Relaxed structures from a DFT study of interstitial H at the Σ5 (310)[001] symmetric tilt grain boundary in L12 Al3Sc

They can include metastable forms and reference structures, such as a clean host or a free molecule. Learned potentials proposed many of the starting structures, and made any amorphous part.

A bicrystal and its third vector (Al132HSc44), relaxed in r2SCAN:
177
Lattice="8.1732 0 -0.0004 4.0866 12.923 -0.0018 -0.0013 -0.0036 29.1574" pbc="T T T"
Al 3.064 8.681 0.649
Al 7.152 8.68 0.649
Al 3.065 2.182 0.864
Al 7.152 2.183 0.865
Al 1.021 0.282 1.243
Al 5.108 0.283 1.243
Al 5.109 6.668 1.207
Al 9.194 6.668 1.207
Al 3.065 4.716 1.861
Al 7.152 4.716 1.861
Sc 7.152 11.267 1.944
Sc 11.237 11.266 1.943
Al 5.108 9.311 2.428
Al 9.195 9.311 2.428
Al 1.021 2.924 2.504
Al 5.108 2.924 2.504
Sc 3.065 7.358 3.212
Sc 7.152 7.358 3.215
Al 3.065 0.919 3.255
Al 7.151 0.919 3.255
Al 5.108 11.91 3.85
Al 5.108 5.432 3.854
Al 9.195 5.432 3.854
Al 9.195 11.909 3.85
Sc 3.065 3.519 4.535
Sc 7.151 3.519 4.536
Al 7.151 9.951 4.486
Al 11.238 9.951 4.485
Al 5.109 8.017 5.142
Al 9.194 8.017 5.141
Al 1.021 1.565 5.152
Al 5.108 1.564 5.152
Al 3.065 6.082 5.804
Al 7.153 6.083 5.808
Sc 7.15 12.545 5.791
Sc 11.238 12.544 5.79
Al 5.108 10.601 6.434
Al 9.194 10.602 6.433
Al 5.109 4.152 6.466
Al 9.194 4.151 6.465
Al 3.064 2.203 7.109
Al 7.151 2.203 7.111
Sc 3.065 8.663 7.091
Sc 7.151 8.662 7.099
Al 1.019 0.267 7.739
Al 5.109 0.268 7.738
Al 5.107 6.723 7.736
Al 9.197 6.723 7.732
Sc 3.065 4.777 8.408
Sc 7.152 4.783 8.415
Al 7.152 11.25 8.37
Al 11.235 11.239 8.385
Al 5.106 9.298 9.039
Al 9.197 9.29 9.039
Al 1.019 2.846 9.066
Al 5.109 2.847 9.066
Sc 3.063 0.897 9.679
Sc 7.151 0.899 9.682
Al 3.075 7.348 9.671
Al 7.139 7.36 9.717
Al 9.196 5.474 10.346
Al 5.097 11.896 10.314
Al 9.203 11.899 10.307
Al 5.108 5.466 10.35
Sc 7.159 9.971 10.904
Al 7.15 3.448 11.021
Al 3.063 3.46 11.016
Sc 11.228 9.897 10.951
Al 1.019 1.536 11.657
Al 5.107 1.537 11.657
Al 5.182 8.062 11.741
Al 9.093 8.06 11.736
Sc 3.053 6.118 12.319
H 2.703 8.246 12.315
Al 7.146 12.497 12.32
Al 11.236 12.472 12.329
Sc 7.16 6.028 12.355
Al 5.092 4.069 12.701
Al 9.209 4.065 12.699
Al 5.115 10.663 12.804
Al 9.167 10.697 12.81
Sc 3.062 2.237 13.799
Sc 7.15 2.242 13.801
Al 1.02 0.189 14.031
Al 5.104 0.197 14.033
Al 5.108 6.793 14.192
Al 9.176 6.764 14.231
Sc 3.055 8.946 14.191
Sc 7.161 8.93 14.163
Al 5.111 4.228 15.244
Al 9.183 4.215 15.246
Al 5.11 10.745 15.451
Al 9.19 10.749 15.455
Al 3.067 6.258 15.796
Al 7.136 6.254 15.804
Al 7.149 12.638 15.827
Al 11.236 12.633 15.818
Al 5.105 8.206 16.447
Sc 1.017 1.645 16.534
Sc 5.106 1.645 16.533
Al 9.191 8.208 16.454
Al 3.062 3.603 17.016
Al 7.147 3.602 17.019
Al 7.148 9.994 17.096
Al 11.236 9.997 17.101
Sc 5.103 5.56 17.802
Sc 9.193 5.56 17.798
Al 5.106 11.993 17.846
Al 9.19 11.994 17.847
Al 3.061 1.007 18.44
Al 7.148 1.004 18.438
Al 3.062 7.485 18.447
Al 7.148 7.485 18.449
Al 1.02 2.966 19.077
Al 5.104 2.965 19.077
Sc 5.105 9.395 19.128
Sc 9.192 9.395 19.129
Al 3.061 4.901 19.735
Al 7.149 4.9 19.734
Al 7.148 11.35 19.742
Al 11.235 11.349 19.74
Sc 1.018 0.369 20.376
Sc 5.106 0.369 20.375
Al 5.105 6.832 20.401
Al 9.192 6.831 20.4
Al 3.062 2.317 21.02
Al 7.149 2.317 21.02
Al 3.062 8.76 21.059
Al 7.149 8.76 21.059
Sc 5.105 4.259 21.694
Sc 9.192 4.258 21.695
Al 5.105 10.709 21.698
Al 9.192 10.709 21.698
Al 3.062 6.193 22.331
Al 7.149 6.193 22.33
Al 7.149 12.647 22.32
Al 11.235 12.647 22.32
Al 1.019 1.67 22.957
Al 5.105 1.67 22.957
Sc 5.105 8.129 23.008
Sc 9.192 8.129 23.008
Al 3.062 3.623 23.631
Al 7.149 3.623 23.63
Al 7.149 10.069 23.653
Al 11.235 10.069 23.652
Al 5.106 5.557 24.328
Al 9.192 5.557 24.328
Sc 5.105 12.022 24.26
Sc 9.192 12.022 24.26
Al 3.062 1.019 24.886
Al 7.149 1.018 24.887
Al 3.062 7.449 24.947
Al 7.149 7.448 24.947
Sc 1.019 2.96 25.496
Sc 5.105 2.96 25.497
Al 5.105 9.478 25.599
Al 9.192 9.477 25.599
Al 7.149 11.396 26.234
Al 11.235 11.396 26.234
Al 3.062 4.854 26.349
Al 7.149 4.854 26.349
Al 1.019 0.438 26.904
Al 5.106 0.438 26.904
Sc 5.105 6.892 26.95
Sc 9.192 6.892 26.95
Al 3.062 8.879 27.272
Al 7.149 8.878 27.272
Al 3.062 2.251 27.375
Al 7.149 2.252 27.375
Sc 5.105 10.687 28.38
Sc 9.192 10.687 28.38
Al 7.149 12.73 28.611
Al 11.235 12.731 28.611
Sc 5.105 3.982 28.732
Sc 9.192 3.982 28.731
Al 3.062 6.115 28.777
Al 7.149 6.114 28.775

A bicrystal and its third vector (Al66HSc22), relaxed in r2SCAN:
89
Lattice="4.0866 0 -0.0002 0 12.923 -0.0042 -0.0018 -0.0094 29.1868" pbc="T T T"
Al 3.065 8.679 0.65
Al 3.065 2.176 0.864
Al 1.021 0.281 1.24
Al 1.021 6.669 1.205
Al 3.065 4.713 1.86
Sc 3.064 11.268 1.945
Al 1.021 9.312 2.427
Al 1.021 2.925 2.506
Sc 3.065 7.358 3.213
Al 3.064 0.92 3.259
Al 1.022 5.432 3.855
Al 1.021 11.912 3.853
Sc 3.065 3.52 4.539
Al 3.064 9.955 4.486
Al 1.022 8.02 5.138
Al 1.021 1.564 5.157
Al 3.066 6.084 5.804
Sc 3.064 12.545 5.8
Al 1.021 10.605 6.437
Al 1.021 4.151 6.466
Al 3.064 2.203 7.117
Sc 3.065 8.668 7.089
Al 1.022 6.725 7.731
Al 1.02 0.267 7.751
Sc 3.065 4.775 8.409
Al 3.063 11.246 8.391
Al 1.023 9.3 9.037
Al 1.02 2.849 9.072
Sc 3.062 0.906 9.694
Al 3.061 7.351 9.663
Al 1.024 5.469 10.344
Al 1.019 11.901 10.33
Al 3.062 3.471 11.033
Sc 3.064 9.917 10.953
Al 1.018 1.554 11.673
Al 0.993 8.049 11.693
Sc 3.063 6.119 12.321
H 2.742 8.256 12.327
Al 3.058 12.494 12.339
Al 1.019 4.096 12.723
Al 1.002 10.697 12.833
Sc 3.061 2.25 13.815
Al 1.017 0.201 14.046
Al 1.005 6.756 14.237
Sc 3.07 8.938 14.21
Al 1.015 4.2 15.276
Al 1.022 10.753 15.478
Al 3.055 6.25 15.825
Al 3.061 12.628 15.837
Al 1.018 8.201 16.475
Sc 1.017 1.627 16.56
Al 3.06 3.588 17.042
Al 3.062 9.985 17.129
Sc 1.017 5.547 17.823
Al 1.016 11.977 17.876
Al 3.06 0.989 18.466
Al 3.061 7.471 18.476
Al 1.017 2.949 19.105
Sc 1.017 9.379 19.158
Al 3.061 4.885 19.759
Al 3.061 11.333 19.771
Sc 1.017 0.352 20.405
Al 1.018 6.816 20.426
Al 3.061 2.301 21.047
Al 3.061 8.743 21.088
Sc 1.018 4.243 21.722
Al 1.017 10.693 21.728
Al 3.061 12.631 22.35
Al 3.061 6.178 22.358
Al 1.018 1.653 22.987
Sc 1.018 8.113 23.035
Al 3.061 3.608 23.66
Al 3.061 10.052 23.681
Sc 1.018 12.004 24.289
Al 1.018 5.542 24.356
Al 3.061 1.001 24.918
Al 3.061 7.433 24.976
Sc 1.017 2.945 25.527
Al 1.018 9.461 25.629
Al 3.061 11.379 26.264
Al 3.061 4.839 26.378
Al 1.018 0.422 26.935
Sc 1.018 6.875 26.98
Al 3.061 8.861 27.302
Al 3.061 2.234 27.405
Sc 1.018 10.671 28.414
Al 3.061 12.714 28.64
Sc 1.018 3.965 28.762
Al 3.061 6.099 28.804
